Relaxed surfaces of Ga7Co6Al2Ir2 (P-3m1)

Miller indices refer to the conventional cell with roughly a = 4.1 Å, c = 15.2 Å. A slab's termination, or an adsorbate's site, needn't be the most stable one. Unless it was free, the lattice is the bulk crystal's, which may come from another functional.

A (0001) slab (2 Al, 6 Co, 7 Ga and 2 Ir atoms), relaxed in PBEsol:
17
Lattice="4.0578 0 0 -2.0289 3.5142 0 0 0 27.9042" pbc="T T F"
Ga 0 2.343 7.249
Ir 2.029 1.171 8.206
Al 0 0 8.98
Co 0 2.343 9.932
Ga 2.029 1.171 10.695
Co 0 0 11.518
Ga 0 2.343 12.322
Co 2.029 1.171 13.143
Ga 0 0 13.952
Co 0 2.343 14.761
Ga 2.029 1.171 15.583
Co 0 0 16.386
Ga 0 2.343 17.209
Co 2.029 1.171 17.972
Al 0 0 18.924
Ir 0 2.343 19.698
Ga 2.029 1.171 20.655
